Relaxed structures from a DFT study of these cases:
- bulk wurtzite ZnO; stress-free
- bulk rock-salt NbN; stress-free
- a shorted capacitor of wurtzite ZnO (0001) between Nb-ended NbN(111) electrodes; 8 cation planes thick, rock-salt NbN strained to fit the film, single domain

They can include metastable forms, forms that only their symmetry keeps from distorting, and reference structures, such as a clean host or a free molecule. Many lattices were held, and may come from another functional. Learned potentials proposed many of the starting structures, and made any amorphous part.

A periodic stack of film and electrode (3 N, 4 Nb, 8 O and 8 Zn atoms), relaxed in r2SCAN+rVV10 with its third lattice vector free:
23
Lattice="3.2273 0 0 -1.6136 2.7949 0 0.0117 -1.853 30.6648" pbc="T T T"
O -0.002 0.004 1.925
Zn 1.612 0.937 2.594
O 1.602 0.92 4.547
Zn -0.012 -0.012 5.202
O -0.012 -0.012 7.16
Zn 1.601 0.919 7.808
O 1.603 0.923 9.768
Zn -0.012 -0.008 10.412
O -0.002 -0.002 12.372
Zn 1.611 0.93 13.014
O 1.619 0.93 14.971
Zn 0.006 0 15.724
Zn 1.665 -0.947 17.652
O 1.624 -0.915 19.645
Nb -0.003 0.009 20.797
N 1.632 0.953 21.893
Nb 1.658 -0.901 22.996
N 0.018 0.023 24.366
Nb 1.636 0.965 25.633
N 1.634 -0.902 26.858
Nb 0.012 0.019 27.881
O 0.008 0.016 29.985
Zn 3.233 -1.846 30.642
